Relaxed structures from a DFT study of atomic H adsorbed on θ-TaN(0001), with a full layer of NH in the places of the next N

They can include metastable forms and reference structures, such as a clean host or a free molecule. Learned potentials proposed many of the starting structures, and made any amorphous part.

A slab (H13N48Ta48), relaxed in r2SCAN+rVV10 with the first 36 atoms held:
109
Lattice="10.1499 0 0 -5.0749 8.79 0 0 0 28" pbc="T T F"
Ta 0 0 5
Ta 5.075 0 5
Ta 2.537 1.465 5
Ta 7.612 1.465 5
Ta 0 2.93 5
Ta 5.075 2.93 5
Ta -2.537 4.395 5
Ta 2.537 4.395 5
Ta 0 5.86 5
Ta 5.075 5.86 5
Ta -2.537 7.325 5
Ta 2.537 7.325 5
N 3.383 0 6.44
N 8.458 0 6.44
N 0.846 1.465 6.44
N 5.921 1.465 6.44
N -1.692 2.93 6.44
N 3.383 2.93 6.44
N 0.846 4.395 6.44
N 5.921 4.395 6.44
N -1.692 5.86 6.44
N 3.383 5.86 6.44
N -4.229 7.325 6.44
N 0.846 7.325 6.44
Ta 0 0 7.88
Ta 5.075 0 7.88
Ta 2.537 1.465 7.88
Ta 7.612 1.465 7.88
Ta 0 2.93 7.88
Ta 5.075 2.93 7.88
Ta -2.537 4.395 7.88
Ta 2.537 4.395 7.88
Ta 0 5.86 7.88
Ta 5.075 5.86 7.88
Ta -2.537 7.325 7.88
Ta 2.537 7.325 7.88
N 8.457 0 9.313
N 0.846 1.465 9.312
N 5.92 1.465 9.314
N -1.692 2.93 9.314
N 3.383 2.93 9.313
N 0.846 4.394 9.313
N 5.92 4.395 9.313
N -1.692 5.859 9.313
N 3.383 5.86 9.314
N -4.229 7.324 9.314
N 0.845 7.324 9.312
N -1.692 8.789 9.313
Ta 10.148 0 10.77
Ta 2.538 1.463 10.77
Ta 7.611 1.466 10.768
Ta 0.002 2.93 10.77
Ta 5.075 2.931 10.77
Ta 2.539 4.394 10.77
Ta 7.61 4.394 10.77
Ta 0 5.857 10.77
Ta 5.074 5.86 10.771
Ta -2.54 7.322 10.771
Ta 2.536 7.326 10.77
Ta -0.003 8.787 10.77
N 8.453 0.005 12.174
N 0.848 1.465 12.176
N 5.914 1.466 12.181
N -1.692 2.936 12.181
N 3.391 2.926 12.179
N 0.855 4.394 12.177
N 5.92 4.395 12.178
N -1.694 5.85 12.179
N 3.385 5.861 12.179
N 0.841 7.322 12.176
N 5.917 7.324 12.178
N -1.697 8.782 12.177
Ta 10.143 0.003 13.636
Ta 2.544 1.461 13.636
Ta 7.606 1.471 13.64
Ta 0.003 2.932 13.64
Ta 5.085 2.914 13.635
Ta 2.553 4.392 13.645
Ta 7.617 4.376 13.635
Ta -0.003 5.848 13.634
Ta 5.064 5.875 13.644
Ta -2.546 7.309 13.645
Ta 2.533 7.328 13.637
Ta -0.008 8.785 13.639
N 8.457 0 14.873
N 0.851 1.467 14.871
N 5.92 1.458 14.881
N -1.687 2.925 14.88
N 3.393 2.928 14.889
N 0.849 4.395 14.874
N -1.695 5.851 14.887
N 3.371 5.874 14.878
N -4.234 7.343 14.876
N 0.842 7.321 14.871
N -1.694 8.786 14.874
N 5.869 4.493 15.101
H 5.226 3.986 15.713
H 6.617 4.818 15.716
H 3.382 0.005 15.886
H 8.465 0.005 15.884
H 5.928 1.425 15.892
H 0.855 1.463 15.883
H -1.653 2.908 15.892
H 3.305 2.855 15.895
H 0.859 4.408 15.886
H -1.576 5.897 15.892
H 3.37 5.897 15.889
H 0.854 7.325 15.883
H -4.243 7.369 15.887

A slab (H13N48Ta48), relaxed in rev-vdW-DF2 with the first 36 atoms held:
109
Lattice="10.1844 0 0 -5.0922 8.8199 0 0 0 28.0952" pbc="T T F"
Ta 0 0 5.017
Ta 5.092 0 5.017
Ta 2.546 1.47 5.017
Ta 7.638 1.47 5.017
Ta 0 2.94 5.017
Ta 5.092 2.94 5.017
Ta -2.546 4.41 5.017
Ta 2.546 4.41 5.017
Ta 0 5.88 5.017
Ta 5.092 5.88 5.017
Ta -2.546 7.35 5.017
Ta 2.546 7.35 5.017
N 3.394 0 6.462
N 8.487 0 6.462
N 0.849 1.47 6.462
N 5.941 1.47 6.462
N -1.698 2.94 6.462
N 3.395 2.94 6.462
N 0.849 4.41 6.462
N 5.941 4.41 6.462
N -1.698 5.88 6.462
N 3.394 5.88 6.462
N -4.243 7.35 6.462
N 0.849 7.35 6.462
Ta 0 0 7.907
Ta 5.092 0 7.907
Ta 2.546 1.47 7.907
Ta 7.638 1.47 7.907
Ta 0 2.94 7.907
Ta 5.092 2.94 7.907
Ta -2.546 4.41 7.907
Ta 2.546 4.41 7.907
Ta 0 5.88 7.907
Ta 5.092 5.88 7.907
Ta -2.546 7.35 7.907
Ta 2.546 7.35 7.907
N 3.394 0 9.345
N 8.486 -0.001 9.343
N 0.849 1.47 9.343
N 5.942 1.469 9.343
N -1.698 2.94 9.345
N 3.393 2.94 9.343
N 0.848 4.409 9.343
N 5.941 4.411 9.346
N -1.699 5.88 9.346
N 3.395 5.88 9.345
N -4.243 7.349 9.346
N 0.849 7.351 9.343
Ta -0.003 0.004 10.804
Ta 5.093 -0.001 10.806
Ta 2.545 1.471 10.806
Ta 7.637 1.468 10.807
Ta 0 2.939 10.807
Ta 5.089 2.935 10.804
Ta -2.546 4.408 10.808
Ta 2.545 4.408 10.807
Ta 0.005 5.879 10.804
Ta 5.09 5.879 10.808
Ta -2.546 7.351 10.808
Ta 2.545 7.35 10.807
N 0.849 1.468 12.215
N 5.94 1.471 12.215
N 3.396 2.94 12.215
N 8.484 2.943 12.22
N 0.847 4.41 12.215
N 5.924 4.381 12.196
N -1.666 5.88 12.197
N 3.398 5.879 12.22
N 0.847 7.349 12.215
N -4.259 7.377 12.196
N -1.699 8.816 12.219
N 3.396 8.819 12.215
H -3.395 5.88 13.403
Ta 5.097 0.005 13.682
Ta 2.548 1.477 13.682
Ta 7.639 1.46 13.682
Ta 0.004 2.933 13.682
Ta 5.093 2.943 13.686
Ta 2.537 4.406 13.683
Ta 7.661 4.369 13.703
Ta -0.005 5.879 13.686
Ta 5.045 5.879 13.702
Ta 2.538 7.35 13.682
Ta -2.523 7.39 13.702
Ta 5.094 8.815 13.686
N 3.407 0.021 14.936
N 0.854 1.467 14.922
N 5.947 1.474 14.923
N -1.686 2.92 14.936
N 3.395 2.947 14.923
N 0.842 4.407 14.922
N 5.938 4.405 14.938
N -1.692 5.88 14.937
N 3.372 5.88 14.935
N -4.246 7.355 14.938
N 0.843 7.353 14.922
N 3.395 8.813 14.922
H 0.857 1.469 15.943
H 5.946 1.484 15.944
H 3.403 2.953 15.945
H 0.843 4.417 15.944
H 0.843 7.356 15.943
H 3.403 8.818 15.944
H 3.405 0.018 15.956
H -1.688 2.933 15.956
H 5.937 4.404 15.96
H -1.687 5.885 15.959
H 3.383 5.884 15.956
H -4.244 7.361 15.959

A slab (H13N48Ta48), relaxed in vdW-DF2 with the first 36 atoms held:
109
Lattice="10.427 0 0 -5.2135 9.03 0 0 0 28.7644" pbc="T T F"
Ta 0 0 5.137
Ta 5.214 0 5.137
Ta 2.606 1.505 5.137
Ta 7.82 1.505 5.137
Ta 0 3.01 5.137
Ta 5.214 3.01 5.137
Ta -2.606 4.515 5.137
Ta 2.606 4.515 5.137
Ta 0 6.02 5.137
Ta 5.213 6.02 5.137
Ta -2.606 7.525 5.137
Ta 2.606 7.525 5.137
N 3.475 0 6.616
N 8.689 0 6.616
N 0.869 1.505 6.616
N 6.083 1.505 6.616
N -1.738 3.01 6.616
N 3.475 3.01 6.616
N 0.869 4.515 6.616
N 6.083 4.515 6.616
N -1.738 6.02 6.616
N 3.475 6.02 6.616
N -4.345 7.525 6.616
N 0.869 7.525 6.616
Ta 0 0 8.095
Ta 5.214 0 8.095
Ta 2.606 1.505 8.095
Ta 7.82 1.505 8.095
Ta 0 3.01 8.095
Ta 5.214 3.01 8.095
Ta -2.606 4.515 8.095
Ta 2.606 4.515 8.095
Ta 0 6.02 8.095
Ta 5.213 6.02 8.095
Ta -2.606 7.525 8.095
Ta 2.606 7.525 8.095
N 8.688 -0.001 9.565
N 0.869 1.505 9.565
N 6.083 1.504 9.565
N -1.739 3.01 9.567
N 3.474 3.01 9.565
N 0.869 4.514 9.565
N 6.083 4.516 9.568
N -1.739 6.019 9.568
N 3.476 6.019 9.567
N -4.344 7.524 9.568
N 0.869 7.525 9.565
N -1.739 9.029 9.567
Ta 10.423 0.004 11.063
Ta 2.605 1.505 11.066
Ta 7.819 1.503 11.066
Ta 0 3.01 11.066
Ta 5.21 3.004 11.063
Ta -2.607 4.513 11.068
Ta 2.606 4.513 11.066
Ta 0.005 6.019 11.064
Ta 5.212 6.019 11.068
Ta -2.607 7.525 11.068
Ta 2.606 7.526 11.066
Ta 0.001 9.029 11.066
N 8.689 0 12.507
N 0.868 1.504 12.507
N 6.081 1.504 12.507
N 3.476 3.009 12.507
N 8.685 3.014 12.514
N 0.869 4.515 12.507
N 6.063 4.481 12.483
N -1.7 6.02 12.484
N 3.481 6.019 12.514
N 0.869 7.524 12.507
N -4.364 7.558 12.483
N -1.741 9.025 12.514
H -3.476 6.02 13.783
Ta 5.219 0.001 14.012
Ta 2.605 1.51 14.012
Ta 7.819 1.497 14.012
Ta 0.004 3.006 14.012
Ta 5.215 3.013 14.017
Ta 2.6 4.51 14.012
Ta 7.844 4.472 14.037
Ta -0.006 6.019 14.017
Ta 5.164 6.019 14.036
Ta 2.601 7.527 14.012
Ta -2.583 7.567 14.036
Ta 5.215 9.025 14.017
N 3.487 0.02 15.276
N 0.872 1.504 15.262
N 6.086 1.508 15.263
N -1.727 2.991 15.276
N 3.476 3.014 15.263
N 0.865 4.513 15.262
N 6.077 4.506 15.284
N -1.727 6.021 15.284
N 3.453 6.02 15.276
N -4.35 7.535 15.284
N 0.866 7.527 15.262
N 3.476 9.026 15.262
H 3.487 0.019 16.292
H 8.695 0 16.279
H 0.874 1.504 16.279
H 6.085 1.515 16.279
H -1.728 2.998 16.292
H 3.482 3.018 16.279
H 0.865 4.521 16.279
H 6.071 4.495 16.301
H -1.713 6.024 16.301
H 3.459 6.022 16.292
H -4.353 7.549 16.301
H 0.865 7.529 16.279

A slab (H13N48Ta48), relaxed in RPBE with the first 36 atoms held:
109
Lattice="10.2676 0 0 -5.1338 8.892 0 0 0 28.3248" pbc="T T F"
Ta 0 0 5.058
Ta 5.134 0 5.058
Ta 2.566 1.482 5.058
Ta 7.7 1.482 5.058
Ta 0 2.964 5.058
Ta 5.134 2.964 5.058
Ta -2.566 4.446 5.058
Ta 2.566 4.446 5.058
Ta 0 5.928 5.058
Ta 5.134 5.928 5.058
Ta -2.566 7.41 5.058
Ta 2.566 7.41 5.058
N 3.422 0 6.515
N 8.556 0 6.515
N 0.856 1.482 6.515
N 5.99 1.482 6.515
N -1.712 2.964 6.515
N 3.422 2.964 6.515
N 0.856 4.446 6.515
N 5.99 4.446 6.515
N -1.712 5.928 6.515
N 3.422 5.928 6.515
N -4.278 7.41 6.515
N 0.856 7.41 6.515
Ta 0 0 7.971
Ta 5.134 0 7.971
Ta 2.566 1.482 7.971
Ta 7.7 1.482 7.971
Ta 0 2.964 7.971
Ta 5.134 2.964 7.971
Ta -2.566 4.446 7.971
Ta 2.566 4.446 7.971
Ta 0 5.928 7.971
Ta 5.134 5.928 7.971
Ta -2.566 7.41 7.971
Ta 2.566 7.41 7.971
N 3.422 -0.001 9.421
N 0.856 1.482 9.419
N 5.99 1.481 9.419
N -1.712 2.964 9.421
N 3.421 2.964 9.419
N 0.855 4.444 9.419
N 5.99 4.447 9.422
N -1.713 5.927 9.422
N 3.423 5.928 9.421
N -4.278 7.409 9.422
N 0.856 7.41 9.419
N 3.421 8.891 9.419
Ta 10.264 0.004 10.893
Ta 2.565 1.482 10.895
Ta 7.699 1.48 10.895
Ta 0 2.963 10.895
Ta 5.131 2.958 10.892
Ta 2.566 4.444 10.895
Ta 7.701 4.444 10.896
Ta 0.005 5.927 10.893
Ta 5.132 5.927 10.896
Ta -2.567 7.411 10.896
Ta 2.566 7.41 10.895
Ta 0.001 8.891 10.895
N 0.855 1.48 12.315
N 5.988 1.482 12.315
N 3.423 2.963 12.315
N 8.553 2.967 12.32
N 0.854 4.446 12.315
N 5.971 4.415 12.294
N -1.678 5.928 12.294
N 3.427 5.927 12.32
N -4.295 7.439 12.294
N 0.854 7.409 12.315
N -1.714 8.887 12.319
N 3.423 8.891 12.315
H -3.423 5.928 13.51
Ta 5.139 0.003 13.794
Ta 2.567 1.488 13.794
Ta 7.7 1.473 13.794
Ta 0.004 2.958 13.794
Ta 5.135 2.966 13.799
Ta 2.559 4.441 13.794
Ta 7.722 4.405 13.815
Ta -0.005 5.926 13.798
Ta 5.088 5.927 13.815
Ta -2.544 7.449 13.814
Ta 2.559 7.41 13.794
Ta 5.135 8.886 13.798
N 0.86 1.479 15.038
N 5.994 1.485 15.039
N 3.423 2.97 15.039
N 0.85 4.443 15.038
N 0.851 7.413 15.038
N 3.423 8.886 15.038
N 3.434 0.02 15.051
N -1.701 2.944 15.051
N 5.986 4.441 15.055
N -1.706 5.928 15.055
N 3.4 5.928 15.051
N -4.281 7.415 15.055
H 3.432 0.016 16.068
H 0.863 1.481 16.056
H 5.994 1.494 16.057
H -1.703 2.957 16.068
H 3.429 2.974 16.057
H 5.986 4.439 16.074
H 0.851 4.451 16.056
H -1.701 5.932 16.073
H 3.411 5.931 16.068
H -4.279 7.421 16.073
H 0.851 7.416 16.056
H 3.429 8.891 16.056
